Relaxed structures: I4/mcm CuAl2(110) on Fd-3m ScNi2(111)

1 cell of CuAl2(110) on 1 of ScNi2(111), with [1-11] along [10-1]; the film is strained by +0.9% and −1.1% in the plane and +0.2% along its normal. The learned potential PET-MAD placed the film on the substrate, for up to three pairs of terminations. DFT then relaxed up to 6 Å on each side of the interface, with the rest of the substrate held and the rest of the film rigid, and the same atoms of each slab alone.

The interface (12 Al, 6 Cu, 12 Ni and 6 Sc atoms), relaxed in r2SCAN+rVV10:
36
Lattice="4.835 0 0 -2.4175 4.1872 0 0 0 35.84" pbc="T T F"
Sc 2.419 4.183 6.523
Ni 0.003 2.789 7.014
Sc 2.422 1.393 7.589
Ni 0.001 1.389 8.96
Ni -1.213 3.49 8.96
Ni 1.21 3.489 8.959
Sc 2.417 1.396 10.503
Ni -0.001 0.001 10.939
Sc 0 2.792 11.44
Ni 1.214 0.703 12.899
Ni 3.631 0.702 12.906
Ni 2.423 2.798 12.906
Sc 0.022 2.797 14.436
Ni 2.419 1.393 14.845
Sc 0.024 0.012 15.406
Ni -1.204 2.096 16.83
Ni 2.452 0.042 16.881
Ni 1.26 2.106 16.874
Al -2.413 4.185 18.157
Al 0.014 2.802 18.729
Al 2.346 1.361 19.085
Cu -0.294 1.204 20.517
Cu -1.513 3.336 20.523
Al 0.93 3.317 21.282
Al 0.934 0.541 22.636
Al 3.275 1.891 22.613
Al 0.884 3.305 23.96
Cu -0.327 1.212 24.732
Cu -1.535 3.306 24.734
Al 2.092 1.212 25.488
Al -0.306 2.619 26.822
Al 2.069 3.988 26.822
Al 2.092 1.212 28.218
Cu -0.326 1.211 28.928
Cu -1.534 3.305 28.931
Al 0.883 3.307 29.353

The strained slab of I4/mcm CuAl2(110) alone (12 Al and 6 Cu atoms), relaxed in r2SCAN+rVV10:
18
Lattice="4.835 0 0 -2.4175 4.1872 0 0 0 24" pbc="T T F"
Al -0.3 2.636 6.511
Al 2.085 3.978 6.512
Al 2.103 1.214 7.774
Cu -0.314 1.214 8.653
Cu -1.524 3.308 8.662
Al 0.894 3.308 9.338
Al 0.94 0.544 10.764
Al 3.271 1.883 10.764
Al 0.9 3.306 12.085
Cu -0.311 1.212 12.857
Cu -1.52 3.307 12.859
Al 2.108 1.213 13.613
Al -0.29 2.62 14.946
Al 2.085 3.989 14.946
Al 2.108 1.213 16.343
Cu -0.31 1.212 17.053
Cu -1.518 3.306 17.056
Al 0.899 3.308 17.478

The interface (12 Al, 6 Cu, 12 Ni and 6 Sc atoms), relaxed in r2SCAN+rVV10:
36
Lattice="4.835 0 0 -2.4175 4.1872 0 0 0 35.84" pbc="T T F"
Ni 0.004 2.793 6.522
Sc 2.422 1.39 6.896
Ni -0.002 1.394 8.402
Ni -1.208 3.492 8.401
Ni 1.211 3.484 8.402
Sc 2.418 1.391 9.849
Ni 2.418 4.186 10.344
Sc 0 2.788 10.805
Ni 1.21 0.698 12.297
Ni 3.623 0.699 12.294
Ni 2.415 2.789 12.295
Sc -0.002 2.791 13.805
Ni 2.424 1.402 14.262
Sc 4.83 0 14.659
Ni 2.401 0.015 16.238
Ni 1.203 2.082 16.237
Ni 3.592 2.084 16.259
Sc -0.002 0.005 17.533
Al -0.018 2.789 18.205
Al 2.383 1.38 18.466
Al 1.47 3.651 20.203
Cu 0.271 1.539 20.413
Cu -0.958 3.656 20.408
Al 2.685 1.555 21.41
Al 0.242 0.14 22.647
Al 0.283 2.945 22.634
Al 2.689 1.545 23.991
Cu 0.27 1.545 24.765
Cu -0.939 3.638 24.763
Al 1.48 3.638 25.519
Al 1.499 0.859 26.853
Al -0.96 2.227 26.852
Al 1.48 3.639 28.249
Cu 0.271 1.544 28.962
Cu -0.938 3.638 28.959
Al 2.688 1.546 29.384

The interface (12 Al, 6 Cu, 12 Ni and 6 Sc atoms), relaxed in r2SCAN+rVV10:
36
Lattice="4.835 0 0 -2.4175 4.1872 0 0 0 35.84" pbc="T T F"
Ni 2.416 0.017 6.632
Ni 1.224 2.081 6.632
Ni 3.608 2.082 6.632
Sc 2.416 4.185 7.756
Ni -0.001 2.79 8.507
Sc 2.417 1.394 8.93
Ni 0.002 1.39 10.435
Ni -1.211 3.491 10.436
Ni 1.214 3.492 10.433
Sc 2.418 1.394 11.893
Ni 2.414 4.186 12.39
Sc -0.004 2.794 12.836
Ni 1.207 0.7 14.364
Ni 3.62 0.702 14.367
Ni 2.417 2.787 14.363
Sc 0.021 2.798 15.743
Ni 2.416 1.396 16.365
Sc 0.011 0.003 16.732
Al 3.583 2.07 18.346
Cu 1.167 2.071 18.549
Cu -0.043 4.16 18.538
Al 2.383 4.17 19.617
Al 2.404 1.379 20.77
Al -0.03 2.774 20.76
Al 2.395 4.169 22.205
Cu 1.186 2.075 22.885
Cu -0.024 4.17 22.894
Al 3.604 2.074 23.662
Al 1.142 0.657 24.986
Al 1.23 3.5 24.987
Al 3.599 2.076 26.378
Cu 1.18 2.077 27.089
Cu -0.027 4.17 27.088
Al 2.389 4.169 27.959
Al 2.406 1.392 29.227
Al -0.057 2.761 29.224

The strained slab of I4/mcm CuAl2(110) alone (12 Al and 6 Cu atoms), relaxed in r2SCAN+rVV10:
18
Lattice="4.835 0 0 -2.4175 4.1872 0 0 0 24" pbc="T T F"
Al 3.604 2.076 6.432
Cu 1.186 2.076 6.915
Cu -0.022 4.17 6.918
Al 2.395 4.17 7.636
Al 2.417 1.402 9.028
Al -0.044 2.751 9.028
Al 2.395 4.17 10.376
Cu 1.186 2.077 11.139
Cu -0.023 4.17 11.142
Al 3.604 2.076 11.911
Al 1.142 0.658 13.236
Al 1.23 3.501 13.237
Al 3.599 2.078 14.628
Cu 1.18 2.078 15.339
Cu -0.027 4.171 15.337
Al 2.389 4.17 16.209
Al 2.406 1.393 17.476
Al -0.057 2.762 17.474
